Relaxed crystal structures

La2NpO6 (C2/m), relaxed in r2SCAN:
{"group": "C2/m", "cell": {"a": 6.657, "b": 4.109, "c": 9.482, "beta": 90.72}, "sites": [["La", "4i", 0.3298, 0, 0.3356], ["Np", "2a", 0, 0, 0], ["O", "4i", 0.0097, 0, 0.7967], ["O", "4i", 0.3248, 0, 0.0527], ["O", "4i", 0.3296, 0, 0.5949]]}

La2Ti3O9 (P4/mmm), relaxed in r2SCAN:
{"group": "P4/mmm", "cell": {"a": 3.839, "c": 11.98}, "sites": [["La", "2h", 0.5, 0.5, 0.1795], ["Ti", "1a", 0, 0, 0], ["Ti", "2g", 0, 0, 0.3499], ["O", "2f", 0, 0.5, 0], ["O", "2g", 0, 0, 0.1612], ["O", "4i", 0, 0.5, 0.3152], ["O", "1b", 0, 0, 0.5]]}

LaTa2O6 (Cmmm), relaxed in r2SCAN:
{"group": "Cmmm", "cell": {"a": 7.905, "b": 7.932, "c": 7.946}, "sites": [["La", "4g", 0.2532, 0, 0], ["Ta", "8n", 0, 0.2513, 0.2616], ["O", "4i", 0, 0.2804, 0], ["O", "4j", 0, 0.2248, 0.5], ["O", "4k", 0, 0, 0.2037], ["O", "4l", 0, 0.5, 0.2593], ["O", "8m", 0.25, 0.25, 0.2189]]}

LaNb2O6 (Cmmm), relaxed in r2SCAN:
{"group": "Cmmm", "cell": {"a": 7.894, "b": 7.894, "c": 8.003}, "sites": [["La", "4i", 0, 0.2464, 0], ["Nb", "8o", 0.2483, 0, 0.2641], ["O", "4g", 0.2082, 0, 0], ["O", "4h", 0.2808, 0, 0.5], ["O", "4k", 0, 0, 0.2684], ["O", "4l", 0, 0.5, 0.194], ["O", "8m", 0.25, 0.25, 0.2189]]}

CsNp2O7 (P4mm), relaxed in r2SCAN:
{"group": "P4mm", "cell": {"a": 4.154, "c": 10.698}, "sites": [["Cs", "1b", 0.5, 0.5, 0.5], ["Np", "1a", 0, 0, 0.2084], ["Np", "1a", 0, 0, 0.8224], ["O", "1a", 0, 0, -0.0004], ["O", "2c", 0.5, 0, 0.2083], ["O", "2c", 0.5, 0, 0.8188], ["O", "1a", 0, 0, 0.3841], ["O", "1a", 0, 0, 0.6522]]}

Cs2Np3O11 (P4mm), relaxed in r2SCAN:
{"group": "P4mm", "cell": {"a": 4.172, "c": 17.175}, "sites": [["Cs", "1b", 0.5, 0.5, 0.312], ["Cs", "1b", 0.5, 0.5, 0.6904], ["Np", "1a", 0, 0, 0.1273], ["Np", "1a", 0, 0, 0.5093], ["Np", "1a", 0, 0, 0.8863], ["O", "1a", 0, 0, -0.0039], ["O", "2c", 0.5, 0, 0.1265], ["O", "1a", 0, 0, 0.2362], ["O", "1a", 0, 0, 0.4031], ["O", "2c", 0.5, 0, 0.511], ["O", "1a", 0, 0, 0.6163], ["O", "1a", 0, 0, 0.7802], ["O", "2c", 0.5, 0, 0.8836]]}

CsNp2O7 (Pc), relaxed in r2SCAN:
{"group": "Pc", "cell": {"a": 10.717, "b": 5.755, "c": 5.945, "beta": 90.23}, "sites": [["Cs", "2a", 0, 0.2336, 0], ["Np", "2a", 0.2933, 0.2507, 0.4974], ["Np", "2a", 0.6746, 0.2502, 0.5039], ["O", "2a", 0.118, 0.2877, 0.4973], ["O", "2a", 0.2754, 0.0142, 0.8019], ["O", "2a", 0.3145, 0.4868, 0.1922], ["O", "2a", 0.4996, 0.1886, 0.5025], ["O", "2a", 0.6498, 0.4865, 0.8186], ["O", "2a", 0.7027, 0.0143, 0.1898], ["O", "2a", 0.8428, 0.3049, 0.5046]]}

CsNpO4 (Pbam), no spin, relaxed in r2SCAN:
{"group": "Pbam", "cell": {"a": 5.808, "b": 5.966, "c": 6.522}, "sites": [["Cs", "2d", 0, 0.5, 0.5], ["Np", "2a", 0, 0, 0], ["O", "4e", 0, 0, 0.2814], ["O", "4g", 0.2173, 0.3238, 0]]}
